Relaxed structures from a DFT study of gaseous NHF; name: fluorohydridonitrogen

They can include metastable forms and fragments. An ion may have rearranged or come apart. Learned potentials proposed many of the starting structures.

The neutral form of NHF (1 F, 1 H and 1 N atoms, doublet), relaxed in ωB97X-D3(BJ):
3
pbc="F F F"
N -0.296 0.281 -0.316
H -0.563 0.153 0.675
F 0.859 -0.434 -0.358

The cation of NHF (1 F, 1 H and 1 N atoms, charge +1, singlet), relaxed in ωB97X-D3(BJ):
3
pbc="F F F"
N -0.238 0.274 -0.272
H -0.555 0.094 0.727
F 0.793 -0.368 -0.456

The anion of NHF (1 F, 1 H and 1 N atoms, charge -1, triplet), relaxed in ωB97X-D3(BJ):
3
pbc="F F F"
N -0.858 0.27 0.845
H -0.095 0.026 0.095
F 0.954 -0.296 -0.939
